Relaxed surfaces of PbTa13W6 (Cmcm)

Miller indices refer to the conventional cell with roughly a = 3.2 Å, b = 135.2 Å, c = 3.2 Å. A slab's termination, or an adsorbate's site, needn't be the most stable one. Unless it was free, the lattice is the bulk crystal's, which may come from another functional.

A (010) slab (2 Pb, 26 Ta and 12 W atoms), relaxed in r2SCAN+rVV10:
40
Lattice="3.2307 0 0 0 3.2362 0 0 0 79.683" pbc="T T F"
Pb 0 2.427 7.307
Ta 1.615 0.809 9.57
Ta 0 2.427 11.297
W 1.615 0.809 12.855
Ta 0 2.427 14.463
Ta 1.615 0.809 16.208
W 0 2.427 17.781
Ta 1.615 0.809 19.358
Ta 0 2.427 21.111
W 1.615 0.809 22.686
Ta 0 2.427 24.26
Ta 1.615 0.809 26.015
W 0 2.427 27.588
Ta 1.615 0.809 29.162
Ta 0 2.427 30.916
W 1.615 0.809 32.49
Ta 0 2.427 34.063
Ta 1.615 0.809 35.818
W 0 2.427 37.391
Ta 1.615 0.809 38.965
Ta 0 2.427 40.718
W 1.615 0.809 42.292
Ta 0 2.427 43.865
Ta 1.615 0.809 45.62
W 0 2.427 47.193
Ta 1.615 0.809 48.767
Ta 0 2.427 50.521
W 1.615 0.809 52.095
Ta 0 2.427 53.668
Ta 1.615 0.809 55.423
W 0 2.427 56.997
Ta 1.615 0.809 58.572
Ta 0 2.427 60.325
W 1.615 0.809 61.902
Ta 0 2.427 63.475
Ta 1.615 0.809 65.22
W 0 2.427 66.828
Ta 1.615 0.809 68.386
Ta 0 2.427 70.113
Pb 1.615 0.809 72.376

A (151) slab (10 Pb, 130 Ta and 60 W atoms), relaxed in r2SCAN+rVV10 with the first 110 atoms held:
200
Lattice="4.5728 0 0 1.1335 68.138 0 0 0 29.448" pbc="T T F"
Ta 2.84 25.845 11.697
Ta 2.836 53.597 11.739
W 0.553 27.414 11.829
Ta 5.122 55.341 11.885
Pb 0.557 2.271 12.007
Ta 2.84 28.984 11.961
W 2.836 56.913 12.018
Ta 0.553 30.729 12.108
Ta 5.122 58.483 12.15
Ta 2.843 4.407 12.186
W 2.84 32.299 12.24
Ta 0.557 6.106 12.33
Ta 2.836 60.219 12.296
Ta 5.126 33.868 12.372
W 5.122 61.823 12.431
W 2.843 7.658 12.46
Ta 2.84 35.612 12.519
Ta 0.557 9.262 12.595
Ta 2.836 63.374 12.562
Ta 2.843 10.997 12.741
W 5.126 37.182 12.651
Ta 5.122 65.074 12.705
Ta 2.84 38.751 12.783
W 0.557 12.568 12.874
Ta 5.126 40.496 12.93
Pb 2.836 67.209 12.885
Ta 2.843 14.14 13.006
W 2.84 42.066 13.062
Ta 0.557 15.883 13.153
Ta 5.126 43.636 13.195
W 2.843 17.453 13.285
Ta 2.84 45.381 13.341
Ta 0.557 19.022 13.417
W 5.126 46.951 13.474
Ta 2.843 20.769 13.564
Ta 2.84 48.52 13.606
W 0.557 22.337 13.696
Ta 2.843 23.908 13.828
Ta 5.126 50.266 13.753
W 2.84 51.836 13.885
Ta 0.557 25.653 13.975
Ta 5.126 53.406 14.017
W 2.843 27.222 14.107
Ta 0.557 28.793 14.239
Ta 2.84 55.149 14.164
Pb 2.847 2.079 14.285
W 5.126 56.721 14.296
Ta 2.843 30.537 14.386
Ta 2.84 58.292 14.428
Ta 0.561 4.215 14.465
W 0.557 32.107 14.518
Ta 2.847 5.914 14.608
Ta 5.126 60.027 14.574
W 0.561 7.466 14.739
Ta 2.843 33.677 14.651
W 2.84 61.631 14.709
Ta 5.13 35.42 14.797
Ta 5.126 63.183 14.84
Ta 2.847 9.07 14.874
W 2.843 36.99 14.93
Ta 0.561 10.805 15.02
Ta 2.84 64.882 14.983
Ta 5.13 38.56 15.062
W 2.847 12.376 15.152
Ta 2.843 40.304 15.209
Pb 5.126 67.018 15.163
Ta 0.561 13.948 15.284
W 5.13 41.875 15.341
Ta 2.847 15.692 15.431
Ta 2.843 43.444 15.473
W 0.561 17.261 15.563
Ta 5.13 45.189 15.62
Ta 2.847 18.831 15.695
Ta 0.561 20.577 15.842
W 2.843 46.76 15.752
Ta 5.13 48.328 15.884
W 2.847 22.146 15.974
Ta 2.843 50.075 16.031
Ta 0.561 23.716 16.107
W 5.13 51.644 16.163
Ta 2.847 25.461 16.253
Ta 2.843 53.214 16.295
W 0.561 27.031 16.386
Ta 5.13 54.957 16.442
Ta 2.847 28.601 16.518
Pb 0.565 1.888 16.563
W 2.843 56.53 16.574
Ta 2.851 4.023 16.743
Ta 0.561 30.346 16.665
Ta 5.13 58.1 16.707
W 2.847 31.915 16.797
Ta 0.565 5.723 16.886
Ta 0.561 33.485 16.929
Ta 2.843 59.835 16.853
W 2.851 7.274 17.017
W 5.13 61.439 16.988
Ta 2.847 35.229 17.076
Ta 2.843 62.991 17.118
Ta 0.565 8.878 17.152
W 5.134 36.798 17.208
Ta 2.851 10.614 17.298
Ta 2.847 38.368 17.34
Ta 5.13 64.69 17.262
W 0.565 12.184 17.43
Pb 2.843 66.826 17.441
Ta 5.134 40.113 17.487
Ta 2.851 13.756 17.563
W 2.847 41.683 17.619
Ta 0.565 15.5 17.709
Ta 5.134 43.252 17.751
Pb 0.553 3.961 6.474
Ta 2.839 5.338 7.458
Ta 0.554 6.787 7.798
W 2.841 8.259 7.978
Ta 0.556 9.808 8.076
Ta 2.843 11.468 8.259
W 0.556 13.001 8.389
Ta 2.842 14.539 8.508
Ta 0.557 16.31 8.666
W 2.843 17.847 8.798
Ta 0.557 19.383 8.927
Ta 2.843 21.189 9.081
W 0.556 22.724 9.208
Ta 2.841 24.259 9.34
Pb 2.844 3.063 9.436
Ta 0.553 26.067 9.492
W 2.839 27.604 9.616
Ta 0.557 4.779 9.803
Ta 0.553 29.14 9.751
Ta 2.839 30.947 9.904
Ta 2.842 6.379 10.043
W 0.553 32.485 10.027
W 0.556 7.956 10.2
Ta 2.839 34.022 10.163
Ta 5.126 35.83 10.316
Ta 2.843 9.527 10.353
W 2.839 37.368 10.438
Ta 0.557 11.223 10.491
W 2.843 12.796 10.602
Ta 5.126 38.905 10.575
Ta 0.557 14.366 10.735
Ta 2.839 40.715 10.728
Ta 2.843 16.08 10.881
W 5.126 42.253 10.85
W 0.557 17.656 11.006
Ta 2.839 43.791 10.987
Ta 2.843 19.233 11.14
Ta 5.126 45.603 11.141
Ta 0.556 20.955 11.287
W 2.839 47.143 11.262
W 2.842 22.535 11.417
Ta 5.126 48.682 11.398
Ta 2.839 50.497 11.548
Ta 0.555 24.112 11.551
W 5.124 52.045 11.664
W 2.849 17.052 17.784
Ta 0.562 18.6 17.9
Ta 2.846 44.985 17.897
Ta 2.848 20.415 18.05
W 5.131 46.562 18.031
W 0.561 21.954 18.186
Ta 2.844 48.142 18.161
Ta 2.848 23.494 18.307
Ta 5.13 49.865 18.308
W 2.844 51.441 18.442
Ta 0.561 25.306 18.461
W 2.848 26.844 18.598
Ta 5.13 53.017 18.567
Ta 0.561 28.382 18.72
Ta 2.844 54.731 18.713
W 5.13 56.301 18.846
Ta 2.848 30.192 18.873
W 0.561 31.729 19.01
Ta 2.844 57.874 18.957
Ta 2.848 33.267 19.132
Ta 5.131 59.57 19.095
W 2.844 61.141 19.248
Ta 5.134 35.075 19.285
W 2.848 36.612 19.421
Ta 5.132 62.718 19.405
Ta 5.134 38.15 19.544
Ta 2.843 64.318 19.645
Ta 2.848 39.957 19.697
W 5.134 41.493 19.832
Ta 2.847 43.03 19.956
Pb 5.129 66.034 20.012
Ta 5.133 44.838 20.108
W 2.845 46.373 20.24
Ta 5.131 47.908 20.367
Ta 2.844 49.714 20.521
W 5.13 51.25 20.65
Ta 2.844 52.787 20.782
Ta 5.131 54.558 20.94
W 2.844 56.096 21.059
Ta 5.131 57.629 21.189
Ta 2.844 59.289 21.372
W 5.132 60.838 21.47
Ta 2.847 62.31 21.65
Ta 5.134 63.759 21.99
Pb 2.848 65.136 22.974
